Relaxed structures: amorphous Zr72Hf19Al9 oxynitride with 40% N

A learned potential made each cell by melting and quenching, and DFT then relaxed it at 0 K.

A cell of the glass, with its volume free (Al3Hf7N25O37Zr28), relaxed in r2SCAN+rVV10:
100
Lattice="10.9434 0 0 0 10.9434 0 0 0 10.9434" pbc="T T T"
O 7.272 1.204 0.024
Zr 9.086 2.398 0.044
Zr 3.119 2.892 0.001
N 5.249 9.989 0.001
Zr 10.873 10.731 0.029
O 3.059 8.383 0.426
N 4.411 6.192 0.456
O 7.357 5.855 0.875
O 10.176 3.975 1.017
Hf 8.522 7.661 1.015
N 10.209 6.536 1.091
N 9.383 9.745 1.099
Zr 7.38 10.367 1.062
Zr 5.955 2.435 1.193
Zr 5.04 8.141 1.21
O 1.701 10.481 1.298
N 10.447 1.381 1.411
N 4.056 1.675 1.519
O 7.819 3.232 1.565
N 2.293 3.807 1.695
O 6.845 8.559 1.997
O 5.161 4.107 2.289
Hf 8.692 4.909 2.276
Zr 3.315 5.565 2.314
Zr 0.392 3.082 2.501
O 1.974 7.131 2.695
Hf 2.176 9.196 2.711
O 4.198 9.057 2.834
N 7.759 0.138 2.976
Zr 9.794 0.125 3.035
O 8.683 6.931 3.039
Hf 10.864 6.943 3.013
O 4.996 6.643 3.059
O 0.109 9.065 3.239
Zr 3.526 2.6 3.293
N 10.864 4.895 3.538
O 1.65 1.973 3.732
O 9.895 2.271 3.94
O 3.443 4.598 4.109
N 7.753 4.61 4.123
Zr 5.645 4.793 4.199
O 5.394 2.698 4.445
Hf 5.489 8.259 4.388
O 2.122 9.785 4.632
Al 7.244 10.473 4.676
O 7.531 8.71 4.874
N 10.45 7.137 5.106
N 5.407 10.327 5.15
O 6.182 6.45 5.244
Zr 8.326 6.615 5.152
N 10.314 10.898 5.226
Zr 8.482 2.874 5.387
Zr 0.237 9.064 5.528
Zr 0.751 1.54 5.629
Zr 0.288 5.213 5.629
O 7.603 0.991 5.708
N 3.279 1.19 5.925
Hf 5.332 1.278 5.878
N 4.267 7.922 5.947
O 9.359 4.897 6.223
Zr 3.423 9.709 6.268
N 9.891 2.317 6.737
O 1.3 3.735 6.774
O 1.678 8.864 6.988
O 7.161 3.612 7.08
O 4.543 4.831 7.098
O 1.236 6.307 7.103
N 7.686 6.787 7.193
Zr 5.406 6.828 7.284
Zr 9.472 0.213 7.384
N 10.007 9.088 7.484
N 0.994 0.922 7.557
Zr 3.024 1.297 7.988
N 5.383 1.462 7.965
Zr 8.316 5.016 8.095
Zr 2.457 5.089 8.143
O 6.022 8.565 8.228
O 7.769 10.451 8.194
Hf 5.469 3.501 8.385
Zr 8.21 8.349 8.388
Zr 0.055 2.607 8.485
Zr 0.647 7.98 8.486
N 3.687 10.289 8.488
O 3.83 6.692 8.682
O 3.436 3.242 8.754
Zr 5.796 10.46 8.932
O 9.715 6.736 9.101
O 6.513 5.276 9.166
N 9.453 3.872 9.438
N 9.962 1.035 9.537
O 1.271 3.881 9.666
N 1.516 6.421 9.758
O 1.126 9.448 9.808
O 2.302 1.219 10.145
Al 3.151 6.956 10.286
Zr 10.757 5.385 10.392
O 7.687 8.536 10.364
N 5.284 3.465 10.564
Zr 3.107 10.278 10.553
Al 5.923 5.234 10.893

A cell of the glass, with its volume free (Al4Hf7N24O36Zr26), relaxed in r2SCAN+rVV10:
97
Lattice="10.7817 0 0 0 10.7817 0 0 0 10.7817" pbc="T T T"
Hf 7.988 3.539 0.044
O 3.92 9.231 0.045
N 2.457 0.883 0.127
Al 5.593 8.415 0.098
Zr 6.835 0.479 0.409
N 0.845 3.597 0.432
Al 9.104 6.634 0.414
N 0.148 6.333 0.541
O 8.862 8.351 0.611
O 0.814 9.057 0.783
O 3.322 6.31 1.017
O 10.543 0.6 1.242
N 5.071 1.207 1.273
O 5.953 7.011 1.258
N 8.581 5.159 1.371
Zr 1.676 7.372 1.539
O 5.832 9.503 1.532
O 7.402 2.492 1.828
Zr 3.913 10.394 1.789
Zr 1.468 1.733 1.861
O 5.405 4.716 1.902
Zr 10.664 4.672 1.964
O 8.056 10.558 2.093
Zr 9.903 9.32 2.155
Hf 5.266 2.772 2.458
O 3.142 2.908 2.598
Zr 9.116 1.541 2.702
O 2.215 0.101 2.892
Zr 4.471 6.61 2.872
O 3.243 8.273 2.921
O 1.312 5.741 2.968
Zr 7.691 5.889 3.144
N 0.14 2.878 3.176
O 0.578 8.298 3.234
Zr 6.733 9.198 3.307
N 8.649 7.802 3.494
O 9.994 10.706 3.722
O 5.041 10.294 3.811
O 9.477 5.197 3.959
Zr 2.341 4.029 4.125
N 6.066 7.233 4.189
O 5.383 2.125 4.305
O 6.794 4.554 4.485
N 3.826 5.364 4.458
N 8.586 2.035 4.578
Zr 10.66 6.865 4.624
Zr 2.106 9.411 4.556
O 7.558 9.966 5.015
Al 4.665 0.668 5.154
Zr 10.088 3.404 5.254
O 0.814 4.997 5.503
Zr 9.367 0.308 5.649
O 2.328 2.742 5.584
N 3.055 10.765 5.633
Hf 5.483 5.645 5.691
Zr 6.877 2.67 5.756
N 1.68 7.646 5.759
Zr 7.868 8.002 5.826
O 0.499 10.138 5.941
N 9.718 7.482 6.321
N 10.582 1.853 6.473
N 5.52 1.312 6.69
O 8.628 3.873 6.703
Hf 1.803 1.113 6.768
Zr 2.104 5.952 6.868
N 5.942 4.08 7.037
O 8.053 1.219 7.134
O 4.046 6.444 7.143
N 6.698 6.814 7.11
O 7.923 9.323 7.396
Zr 0.575 8.671 7.469
Al 5.168 7.583 7.929
O 4.915 9.337 7.852
Zr 6.512 10.72 7.883
Zr 7.603 5.092 8.091
N 3.173 1.747 8.237
Zr 9.434 2.196 8.394
Zr 4.993 2.776 8.397
O 1.583 4.275 8.368
O 1.027 6.805 8.367
N 1.896 9.985 8.478
N 10.099 9.592 8.898
O 0.453 1.608 9.111
Zr 3.592 10.638 9.246
N 9.291 4.101 9.251
Hf 8.432 8.595 9.261
O 5.602 1.095 9.382
O 8.646 6.582 9.456
Zr 0.242 5.187 9.566
O 5.222 7.115 9.622
N 6.486 4.285 9.722
Hf 2.135 2.753 9.753
O 3.859 3.864 9.939
N 6.781 9.569 9.9
N 8.275 1.617 10.069
Hf 0.591 10.568 10.128
Zr 4.981 5.401 10.766

A cell of the glass, with its volume free (Al3Hf8N25O37Zr27), relaxed in r2SCAN+rVV10:
100
Lattice="10.8046 0 0 0 10.8046 0 0 0 10.8046" pbc="T T T"
O 7.182 4.579 0.011
O 4.655 6.004 0.247
N 4.614 10.044 0.302
N 9.839 9.965 0.492
N 1.797 5.157 0.638
Al 7.221 2.815 0.839
O 6.585 7.841 0.776
O 5.406 2.656 0.945
Zr 3.86 4.042 0.877
O 9.412 6.665 0.981
Zr 2.56 9.117 0.981
N 2.528 2.394 1.118
N 0.974 7.751 1.461
Zr 0.857 3.336 1.633
Hf 6.789 10.108 1.708
Zr 4.041 1.109 1.936
O 7.492 1.206 1.91
O 10.617 1.489 1.934
O 8.599 3.565 1.888
Hf 9.898 8.55 1.999
Zr 5.377 6.588 2.181
O 3.617 7.775 2.211
N 3.906 5.151 2.704
Zr 2.026 6.302 2.67
N 2.547 10.412 2.665
O 0.379 5.062 2.76
O 8.013 9.063 2.85
Zr 9.195 5.274 2.989
O 7.288 6.089 2.972
N 5.313 10.571 3.068
Zr 8.67 2.096 3.441
O 10.659 9.752 3.386
N 4.299 2.313 3.488
Zr 0.939 0.663 3.668
O 5.666 7.956 3.662
O 1.113 2.716 3.804
O 9.6 7.251 3.792
Zr 3.956 9.181 3.91
O 1.614 7.519 4.373
O 7.039 2.55 4.508
N 9.402 3.908 4.47
Hf 4.031 4.048 4.521
Zr 7.573 7.565 4.469
Zr 5.46 1.087 4.708
O 9.762 1.145 4.827
O 2.128 4.846 4.824
N 5.685 5.023 5.117
O 7.182 0.026 5.234
Al 0.455 3.865 5.175
Zr 0.188 8.782 5.158
N 4.056 10.523 5.501
N 1.041 10.645 5.653
Zr 7.653 4.085 5.792
O 3.76 7.592 5.763
O 4.214 2.439 6.11
N 8.051 6.159 6.113
O 0.143 5.445 6.239
O 6.284 8.175 6.171
O 9.136 8.64 6.182
Zr 2.141 6.308 6.272
Hf 2.574 1.027 6.559
N 0.865 2.65 6.728
Hf 9.969 1.33 6.83
Zr 5.632 6.176 6.767
Zr 7.436 9.788 6.786
O 0.937 7.918 6.97
Hf 4.412 9.078 7.029
N 8.82 2.957 7.176
N 3.676 5.216 7.276
Zr 9.683 6.597 7.334
N 6.468 4.431 7.82
N 2.9 10.167 7.872
Zr 4.621 3.356 7.96
N 8.388 0.252 8.06
N 5.735 10.162 8.248
N 2.838 1.997 8.415
N 4.728 7.539 8.524
Zr 1.426 3.472 8.614
O 10.75 0.04 8.729
O 1.419 5.626 8.675
Zr 1.28 9.258 8.688
Zr 8.12 3.774 8.884
O 5.482 1.798 9.024
N 9.282 5.557 9.149
O 7.675 8.03 9.104
O 10.342 8.059 9.107
Al 6.951 0.796 9.166
Zr 3.827 0.438 9.399
Zr 3.441 6.151 9.354
Hf 9.029 9.609 9.488
O 3.586 4.079 9.616
Hf 5.772 8.76 9.841
O 2.173 7.783 9.915
O 7.844 2.119 10.105
O 0.244 2.785 10.16
O 7.235 10.306 10.444
N 1.958 10.52 10.39
Zr 7.897 6.383 10.503
Zr 0.494 6.473 10.539
Zr 0.291 0.767 10.792

A cell of the glass, with its volume free (Al3Hf7N25O37Zr28), relaxed in r2SCAN+rVV10:
100
Lattice="10.8246 0 0 0 10.8246 0 0 0 10.8246" pbc="T T T"
Zr 4.766 3.362 0.065
O 8.518 1.106 0.573
O 2.93 6.289 0.676
N 0.814 9.166 0.696
Zr 4.836 10.81 0.754
O 8.804 5.382 1.036
Zr 4.773 7.032 0.973
N 2.762 0.421 1.167
N 5.592 4.938 1.22
N 9.164 9.128 1.232
Hf 10.258 0.191 1.431
N 0.534 5.825 1.415
O 5.55 1.991 1.463
N 0.165 2.51 1.492
O 4.113 8.965 1.497
N 3.19 3.571 1.824
O 6.671 7.439 2.014
Zr 10.617 7.639 2.232
Zr 10.15 4.287 2.307
Hf 7.193 5.505 2.262
Zr 7.336 1.453 2.359
Zr 2.293 9.469 2.378
Hf 2.033 1.912 2.454
O 8.106 3.401 2.493
N 6.179 10.471 2.507
Zr 2.453 5.482 2.588
Zr 7.769 9.059 2.654
N 0.755 0.136 2.973
O 8.947 0.309 3.109
O 4.038 6.78 3.052
Zr 4.787 3.421 3.268
N 1.278 7.951 3.495
O 0.865 4.634 3.609
O 9.117 7.959 3.701
O 8.933 5.38 3.844
O 3.82 1.668 3.895
N 6.178 4.884 4.017
Zr 4.961 10.595 4.248
N 6.61 1.911 4.279
O 2.999 10.019 4.286
O 3.585 4.644 4.351
Zr 10.459 1.078 4.495
O 1.439 2.224 4.543
Hf 7.767 3.648 4.607
Zr 4.96 6.328 4.846
O 5.324 8.72 4.887
N 9.635 2.894 5.179
O 6.954 7 5.379
Hf 1.369 9.06 5.374
Zr 0.677 4.113 5.543
Zr 8.98 6.797 5.52
O 7.623 10.12 5.771
Zr 3.041 1.83 6.016
N 0.152 10.727 6.021
O 4.974 0.608 6.159
N 10.447 8.12 6.218
Al 6.595 8.605 6.163
Hf 7.038 1.232 6.334
N 7.183 3.319 6.628
N 9.999 5.321 6.617
N 1.892 5.356 6.584
N 2.412 8.127 6.797
O 4.107 3.187 7.028
O 4.894 6.046 7.005
Zr 9.327 9.77 7.139
N 1.25 2.827 7.17
O 7.973 8.144 7.336
Zr 9.123 3.542 7.397
Zr 0.78 6.811 7.475
N 2.595 0.513 7.552
N 9.058 1.252 7.568
O 5.512 8.955 7.591
Hf 0.59 1.029 7.8
Zr 5.916 4.398 7.946
Zr 2.59 4.262 8.104
O 6.454 0.882 8.196
Zr 3.806 7.658 8.204
Zr 4.51 0.086 8.325
O 7.705 5.239 8.351
O 0.278 9.715 8.713
O 2.393 6.362 8.973
Zr 6.884 8.575 9.205
O 8.576 9.912 9.159
O 4.328 4.478 9.292
N 3.529 9.402 9.439
Zr 7.956 1.506 9.491
N 9.48 3.36 9.508
N 10.716 6.687 9.527
O 6.53 3.063 9.668
O 0.594 1.222 9.898
O 4.247 1.36 9.945
O 1.432 4.126 9.949
Zr 9.018 5.512 9.859
O 5.375 7.302 9.86
O 8.219 7.417 10.12
Zr 9.988 8.608 10.1
Zr 1.949 10.369 10.142
O 6.156 10.16 10.227
Al 0.224 2.89 10.443
Al 1.421 5.9 10.51

A cell of the glass, with its volume free (Al4Hf7N24O38Zr27), relaxed in r2SCAN+rVV10:
100
Lattice="10.7488 0 0 0 10.7488 0 0 0 10.7488" pbc="T T T"
N 4.824 9.569 0.022
Zr 6.349 5.892 0.051
N 7.885 7.614 0.083
N 5.317 1.9 0.528
N 0.14 5.827 0.52
Zr 3.48 7.994 0.724
O 10.33 8.528 0.749
O 2.844 3.472 0.78
O 10.717 3.269 0.905
Zr 7.34 1.245 0.971
Hf 3.845 0.331 1.109
O 8.19 5.263 1.061
Zr 6.623 8.926 1.169
N 5.325 7.317 1.435
Hf 9.251 7.004 1.567
Zr 1.472 4.695 1.75
N 5.72 4.781 1.698
Zr 0.397 10.104 1.725
O 1.122 1.27 1.829
O 8.252 2.823 1.874
O 2.795 6.282 1.872
N 2.586 9.492 1.881
N 9.266 0.349 2.011
Hf 4.546 3.177 2.071
N 6.472 10.682 2.49
Zr 10.041 2.223 2.677
N 8.046 8.289 2.813
Zr 7.455 4.426 2.878
N 3.748 1.413 2.994
Hf 4.527 6.177 3.033
O 9.17 5.825 3.421
N 0.761 3.693 3.516
O 6.076 2.934 3.683
N 3.625 4.291 3.747
O 0.537 9.505 3.658
Zr 8.423 10.241 3.675
Zr 2.632 9.472 3.955
Zr 5.509 0.894 4.123
O 8.853 3.459 4.179
O 6.271 5.62 4.234
Zr 2.365 2.456 4.318
N 3.588 7.595 4.343
O 9.951 0.965 4.502
Al 10.222 4.706 4.626
Zr 8.03 7.264 4.657
O 4.486 10.084 4.911
O 7.381 0.738 4.994
O 1.964 0.449 5.075
O 0.522 6.052 5.244
Zr 5.081 4.027 5.36
N 9.083 8.953 5.476
O 4.349 2.128 5.655
Zr 8.802 2.166 5.845
Zr 2.474 6.58 5.763
Zr 0.214 10.37 5.96
N 6.645 7.654 6.148
O 10.138 3.817 6.221
O 8.776 6.008 6.156
O 1.979 2.825 6.31
N 1.211 8.436 6.351
Zr 4.98 8.812 6.403
O 3.857 5.127 6.51
O 6.452 4.372 6.925
O 10.214 1.32 6.994
Zr 10.433 6.993 7.021
Al 7.992 9.068 7.001
N 3.61 7.621 7.265
Zr 3.108 1.4 7.449
N 7.69 1.918 7.546
Zr 0.791 3.85 7.648
Hf 7.191 6.209 7.568
O 6.475 9.803 7.573
O 1.506 0.039 7.686
N 1.567 5.795 7.801
O 3.963 10.174 7.799
O 9.214 10.016 7.976
O 8.533 7.684 8.125
Zr 2.192 8.886 8.164
N 4.895 1.915 8.496
Zr 3.713 5.92 8.519
Hf 6.561 3.162 8.626
O 10.142 5.435 8.747
Zr 9.115 1.17 8.798
O 2.354 2.999 8.871
O 5.666 6.704 8.901
O 0.244 8.036 8.892
O 10.489 2.825 9.173
Zr 5.554 10.731 9.155
O 7.583 4.956 9.277
Al 0.857 6.476 9.614
O 4.795 4.375 9.652
N 2.619 7.235 9.799
Zr 9.164 8.945 9.788
Al 3.913 2.718 9.969
O 8.024 2.556 10.087
N 2.925 0.945 10.21
N 7.585 10.483 10.235
O 10.637 0.265 10.265
Zr 9.435 4.358 10.314
Hf 1.131 1.837 10.516

A cell of the glass, with its volume free (Al3Hf7N25O37Zr28), relaxed in r2SCAN+rVV10:
100
Lattice="10.8021 0 0 0 10.8021 0 0 0 10.8021" pbc="T T T"
Al 7.72 5.675 0.044
Zr 2.547 2.272 0.054
O 3.063 7.971 0.189
O 6.592 4.151 0.27
N 0.24 10.299 0.343
O 1.281 4.251 0.6
Hf 5.001 7.512 0.647
O 4.014 5.678 0.687
O 4.208 3.25 0.865
N 9.281 4.666 0.917
Zr 9.756 8.827 1.019
Zr 8.109 2.966 1.247
Zr 6.843 10.318 1.333
O 6.734 6.267 1.667
O 5.288 0.871 1.824
Hf 3.497 10.715 1.808
O 8.023 1.039 1.904
Zr 0.213 1.055 1.864
O 1.294 6.476 1.858
N 2.161 1.516 2.103
Zr 5.225 4.541 2.132
O 4.672 8.737 2.323
N 7.958 8.821 2.285
Zr 10.752 4.878 2.438
O 9.959 2.723 2.662
O 2.168 9.382 2.702
O 6.841 3.381 2.81
Al 7.814 7.087 2.894
Zr 2.671 7.423 2.916
N 10.254 10.281 2.93
O 9.552 6.62 3.063
O 4.37 6.271 3.195
O 1.651 4.17 3.448
O 6.312 10.276 3.685
Zr 6.008 1.636 3.769
O 3.781 0.805 3.918
Al 5.59 8.665 3.85
Zr 8.461 10.1 4.003
Zr 2.862 2.858 4.142
N 4.712 3.795 4.088
Hf 0.763 9.425 4.255
N 6.709 7.296 4.386
O 10.02 4.625 4.477
N 1.467 7.496 4.529
N 7.976 1.332 4.614
Zr 9.502 2.672 4.822
Zr 5.117 5.774 5.081
O 4.277 8.704 5.056
Hf 10.392 6.491 5.208
N 9.783 8.669 5.2
O 0.074 1.452 5.539
Zr 3.861 10.587 5.629
N 5.446 1.358 5.823
N 1.794 10.108 5.88
O 7.696 9.934 5.987
N 2.731 2.953 6.276
O 3.698 6.318 6.375
Zr 7.596 7.836 6.398
O 8.281 3.047 6.546
O 1.115 5.861 6.48
Zr 2.201 7.843 6.58
Zr 7.35 1.001 6.705
N 9.046 6.197 6.748
N 6.317 6.096 6.765
Zr 1.39 1.377 7.119
Zr 10.13 9.682 7.13
Zr 4.518 2.374 7.442
Zr 7.735 4.73 7.497
O 3.413 0.582 7.57
Hf 1.951 4.509 7.733
O 8.915 0.495 7.924
N 0.674 8.204 7.862
N 6.044 8.764 7.852
O 0.531 3.036 8.078
Zr 4.956 7.039 8.06
N 8.817 8.488 8.093
O 5.834 3.823 8.183
O 3.382 8.703 8.188
O 5.89 0.961 8.443
N 0.595 0.063 8.504
Zr 10.048 6.889 8.753
O 3.329 5.784 8.966
Zr 4.674 10.25 9.023
N 3.292 3.145 9.077
O 8.658 5.072 9.245
N 0.696 5.421 9.178
Zr 7.364 8.543 9.538
Zr 1.546 9.442 9.741
Hf 9.747 0.617 9.774
N 6.09 6.576 9.798
Zr 4.784 4.393 9.905
Zr 10.437 3.856 10.053
O 8.789 2.37 10.172
N 3.138 0.171 10.518
O 0.452 7.738 10.482
O 8.696 7.244 10.595
N 5.672 9.344 10.647
O 0.416 1.998 10.702
Hf 1.937 6.16 10.681
N 8.424 10.017 10.654
